Relaxed point defects in GaTe (C2/m)

Each is one defect in a periodic cell, named by the atoms that it adds and removes. Nearby atoms may have rearranged, and its site needn't be the most stable one. Unless it was free, the lattice is the bulk crystal's, which may come from another functional.

One interstitial Ga atom (Ga49Te48, charge +1), relaxed in r2SCAN+rVV10:
97
Lattice="-8.7972 10.2096 0.063 -11.5065 -2.0419 10.2524 6.0879 10.2096 10.1263" pbc="T T T"
Ga -7.929 10.208 0.915
Ga -5.385 4.09 3.096
Ga -5.406 8.174 3.103
Te -3.683 2.041 3.288
Te -0.212 4.06 3.332
Te -3.694 6.139 3.286
Te -8.965 6.124 3.393
Te -8.997 10.194 3.384
Ga -7.495 4.082 4.289
Ga -7.512 8.169 4.297
Ga -7.563 12.229 4.333
Ga -3.975 2.036 5.906
Ga -3.983 6.15 5.906
Ga -12.791 8.149 6.011
Ga -4.021 10.226 5.952
Ga -4.04 14.298 6.087
Te -2.518 4.093 6.805
Te -2.53 8.192 6.834
Te -7.804 -0.01 6.912
Te -7.799 4.075 6.923
Te 0.925 6.124 6.928
Te -7.815 8.159 6.925
Te -11.322 10.196 6.896
Te 0.971 10.218 6.883
Te -2.555 12.25 6.903
Ga -6.108 2.028 7.048
Te -11.331 6.117 6.954
Te -7.827 12.238 6.958
Ga -6.114 6.124 7.053
Ga -14.889 8.167 7.217
Ga 2.629 8.154 7.166
Ga -6.118 10.196 7.161
Ga -6.167 14.294 7.23
Ga -3.54 4.084 9.266
Ga -3.535 8.219 9.325
Ga -12.389 2.043 9.439
Ga -12.378 6.11 9.433
Ga -12.328 10.153 9.383
Ga -3.597 12.25 9.387
Ga -3.611 16.337 9.41
Te -5.245 1.998 9.577
Te -5.243 6.164 9.582
Te 3.494 12.261 9.645
Te -14.094 4.084 9.747
Te 3.482 8.173 9.683
Te -5.292 10.201 9.695
Te -5.308 14.29 9.747
Te -14.074 8.166 9.754
Te -0.106 10.217 10.699
Te -0.13 14.301 10.695
Te -8.897 4.08 10.823
Te -17.728 6.132 10.822
Te -8.911 8.159 10.783
Te -17.734 10.211 10.829
Te -8.902 12.245 10.767
Te -8.901 16.341 10.767
Ga -1.804 8.182 11.019
Ga -1.818 12.255 11.031
Ga -1.829 16.342 11.046
Ga -10.631 2.043 11.113
Ga -10.622 6.122 11.112
Ga -10.609 10.207 11.089
Ga -10.592 14.299 11.053
Ga -5.266 4.081 11.877
Ga 0.708 10.215 13.229
Ga -8.167 8.251 13.324
Ga -8.072 12.253 13.297
Ga -8.067 16.352 13.293
Ga -8.232 4.094 13.408
Ga -16.981 10.15 13.37
Te -2.873 8.163 13.484
Te -6.385 10.204 13.532
Te -2.867 12.25 13.507
Te -6.395 14.296 13.53
Te -6.382 18.385 13.514
Te -11.718 6.143 13.579
Te -6.521 6.161 13.642
Te -15.22 8.181 13.577
Te -11.704 10.229 13.551
Te -11.539 14.293 13.598
Te -15.322 12.229 13.699
Ga -1.406 10.205 14.41
Ga -10.27 8.181 14.512
Ga -10.161 12.173 14.519
Ga -10.152 16.412 14.516
Ga -10.344 4.081 14.559
Ga -6.712 10.21 16.166
Ga -6.703 14.288 16.16
Ga -6.747 6.127 16.281
Te -5.259 8.17 17.105
Te -10.514 12.245 17.127
Te -5.249 12.245 17.088
Te -10.509 16.343 17.125
Te -14.06 14.294 17.179
Ga -8.815 14.289 17.338
Ga -8.817 10.2 17.363
Ga -6.319 8.17 19.58
